Relaxed structures from a DFT study of the aqueous cleavage of the Si-O bond of Si(SiH3)3-OH (a cluster model of silicon) by HF2⁻; 3 further explicit waters

They can include metastable forms and fragments. Learned potentials proposed many of the starting structures.

The reactants' complex (2 F, 17 H, 4 O and 4 Si atoms, charge -1, singlet), relaxed in B3LYP-D4 in a continuum of water:
27
pbc="F F F"
Si -0.836 -3.031 0.275
Si -1.29 -0.743 -0.041
Si -2.783 -0.01 1.625
Si -2.219 -0.39 -2.167
O 0.129 0.146 0
F 3.622 1.827 1.33
F 3.258 2.366 -0.863
O 2.289 -0.03 -1.828
O 0.534 2.83 -0.791
O 1.628 0.26 2.162
H -0.177 -3.26 1.59
H 0.063 -3.548 -0.792
H -2.104 -3.809 0.242
H -4.045 -0.795 1.546
H -2.197 -0.195 2.98
H -3.109 1.431 1.45
H -2.525 1.05 -2.378
H -1.283 -0.836 -3.233
H -3.482 -1.167 -2.287
H 0.678 0.151 0.841
H 3.459 2.097 0.267
H 1.492 -0.064 -1.261
H 2.711 0.814 -1.563
H 1.51 2.769 -0.858
H 0.275 1.922 -0.53
H 2.401 0.817 1.893
H 2.003 -0.604 2.39

The products' complex (2 F, 17 H, 4 O and 4 Si atoms, charge -1, singlet), relaxed in B3LYP-D4 in a continuum of water:
27
pbc="F F F"
Si -1.577 0.88 -0.904
Si -1.065 -1.408 -0.993
Si -1.534 -2.741 0.879
Si 0.616 -2.111 -2.47
O 2.766 0.598 -0.396
F -2.426 -1.901 -1.957
F 0.517 -0.843 0.135
O 0.334 2.925 2.147
O 0.524 0.235 2.557
O 1.834 3.239 -0.129
H -0.457 1.704 -1.439
H -2.796 1.234 -1.688
H -1.814 1.325 0.497
H -0.41 -3.677 1.162
H -1.717 -1.904 2.099
H -2.766 -3.566 0.722
H 1.562 -3.046 -1.8
H 0.08 -2.811 -3.674
H 1.418 -0.955 -2.959
H 2.464 1.529 -0.312
H 1.957 0.066 -0.237
H 0.501 -0.187 1.663
H -0.594 3.111 1.938
H 0.362 1.947 2.315
H -0.247 -0.128 3.019
H 1.27 3.159 0.682
H 1.2 3.324 -0.858

An intermediate (2 F, 17 H, 4 O and 4 Si atoms, charge -1, singlet), relaxed in B3LYP-D4 in a continuum of water:
27
pbc="F F F"
Si 2.075 0.521 -1.044
Si 1.1 -0.298 0.933
Si 0.788 1.166 2.745
Si 0.876 -2.619 1.208
O -0.673 -0.145 0.316
F 2.824 -0.513 1.552
F -2.423 -0.878 1.767
O -1.162 -1.323 -2.074
O -1.883 1.121 -3.102
O -1.313 2.324 -0.694
H 2.956 1.69 -0.751
H 1.119 0.953 -2.101
H 2.954 -0.519 -1.654
H 0.92 0.443 4.044
H 1.828 2.236 2.758
H -0.538 1.85 2.766
H 1.931 -3.334 0.432
H 1.074 -3.006 2.635
H -0.434 -3.187 0.781
H -0.915 0.769 0.024
H -1.657 -0.556 1.132
H -0.995 -0.974 -1.159
H -1.889 -1.956 -1.976
H -1.639 0.203 -2.822
H -1.238 1.354 -3.787
H -1.553 1.988 -1.593
H -2.133 2.694 -0.334
